Relaxed point defects in Li6Be2O5 (C2)

Each is one defect in a periodic cell, named by the atoms that it adds and removes. Nearby atoms may have rearranged, and its site needn't be the most stable one. Unless it was free, the lattice is the bulk crystal's, which may come from another functional.

One Be vacancy (Be19Li60O50, net moment 2 μB), relaxed in r2SCAN:
129
Lattice="9.7436 4.5042 -0.3462 -4.3424 -2.2521 9.741 8.9494 -6.7564 -14.6981" pbc="T T T"
O 15.021 -3.567 -13.23
O 10.113 -5.715 -12.703
Li 16.412 -2.419 -12.645
Li 11.61 -4.658 -12.358
Li 14.28 -2.487 -11.918
Li 9.571 -4.253 -11.622
O 16.266 -1.184 -10.989
O 11.39 -3.476 -10.804
Li 12.966 -4.505 -10.368
Be 12.591 -2.193 -10.425
Li 8.064 -6.732 -10.289
Be 7.8 -4.444 -10.268
O 14.101 -2.978 -10.109
O 9.308 -5.256 -10.046
Be 15.585 -2.13 -9.828
Li 10.368 -2.291 -9.655
Be 10.79 -4.495 -9.603
O 11.946 -1.239 -9.234
O 7.372 -3.666 -8.935
O 10.467 -3.609 -8.29
Li 13.948 -2.537 -8.287
Li 8.939 -4.669 -8.238
O 5.564 -5.773 -8.14
Li 6.988 -6.851 -7.586
Li 11.811 -4.707 -7.623
Li 6.92 -2.436 -7.57
Li 11.777 -2.43 -7.611
Li 11.797 -0.195 -7.6
Li 6.927 -4.66 -7.379
Li 9.599 -2.591 -6.972
O 13.143 -3.572 -6.939
O 13.138 0.918 -6.921
O 8.306 -5.773 -6.789
O 8.246 -1.354 -6.788
Li 4.781 -4.81 -6.749
O 6.803 -7.801 -5.996
O 11.547 -5.746 -6.027
O 11.622 -1.201 -5.984
O 6.709 -3.489 -5.834
Be 12.773 -4.46 -5.613
Li 13.129 -2.257 -5.57
Be 12.83 0.036 -5.619
Be 7.965 -6.676 -5.479
Be 7.936 -2.216 -5.478
Li 8.259 -4.488 -5.378
Li 8.331 -0.022 -5.381
O 9.427 -3.014 -5.145
O 4.581 -5.306 -4.955
Li 10.584 -4.514 -4.874
Be 10.94 -2.203 -4.817
Li 10.666 0.021 -4.834
Li 5.753 -6.891 -4.722
Li 5.765 -2.273 -4.698
Be 6.059 -4.506 -4.637
O 12.098 -3.448 -4.479
O 12.237 1.025 -4.397
O 7.271 -5.743 -4.279
O 7.295 -1.235 -4.278
O 10.642 -1.321 -3.493
Li 9.256 -2.502 -3.353
O 5.794 -3.602 -3.325
Li 4.266 -4.644 -3.227
Li 9.387 1.995 -3.219
Li 4.481 -0.26 -3.125
Li 12.056 -2.4 -2.844
Li 11.949 -0.163 -2.817
Li 7.185 -4.671 -2.687
Li 7.163 -0.193 -2.662
Li 7.154 -2.436 -2.646
Li 2.303 -2.404 -2.358
Li 9.908 -0.251 -2.128
O 8.521 -3.568 -2.012
Li 5.032 -2.591 -2.028
O 8.476 0.908 -1.98
O 3.613 -5.715 -1.804
O 3.724 -1.271 -1.742
O 1.772 -3.557 -0.979
O 7.028 -1.237 -1.035
Be 8.125 0.029 -0.654
Li 8.61 -2.262 -0.614
Li 8.509 2.201 -0.614
Li 3.446 -4.441 -0.383
Be 3.8 -1.989 -0.369
O 9.643 -0.722 -0.26
Li 3.459 0.099 -0.314
O 9.514 3.717 -0.284
O 4.953 -3.05 -0.218
O 4.811 1.511 -0.162
Li 11.057 -2.121 -0.06
Li 5.928 -0.041 0.084
Be 6.331 2.286 0.146
Be 1.027 -4.107 0.225
Be 6.44 -2.24 0.155
Li 1.385 -1.898 0.226
O 7.469 1.033 0.499
O 3.127 -1.395 0.863
O 6.123 -1.366 1.475
O 1.148 -3.474 1.622
Li 4.662 -2.506 1.634
Li 9.638 -0.329 1.582
Li 4.753 1.936 1.653
Li -0.081 -0.282 1.803
Li 7.441 -0.183 2.102
Li 7.427 2.077 2.127
Li 2.626 -0.201 2.224
Li 2.597 -2.449 2.348
Li 5.311 -0.347 2.81
Li 0.448 -2.482 2.997
O 3.967 0.915 2.962
O -0.946 -1.325 3.108
O 7.309 1.046 3.776
O 2.45 -1.23 3.921
Be 3.662 0.051 4.295
Li -0.916 -4.505 4.531
Be -1.234 -2.187 4.452
O 5.162 -0.731 4.661
O 0.265 -3 4.789
Li 6.336 2.293 4.907
Li 1.459 -0.01 5.011
Be 6.654 0.097 4.972
Be 1.779 -2.204 5.098
O 2.996 1.041 5.446
O -1.87 -1.173 5.593
O 6.401 0.989 6.306
O 1.486 -1.31 6.416
Li 2.845 -0.188 7.037
Li -1.975 -2.359 7.235
Li 0.757 -0.221 7.78
Li 5.731 2.111 7.776
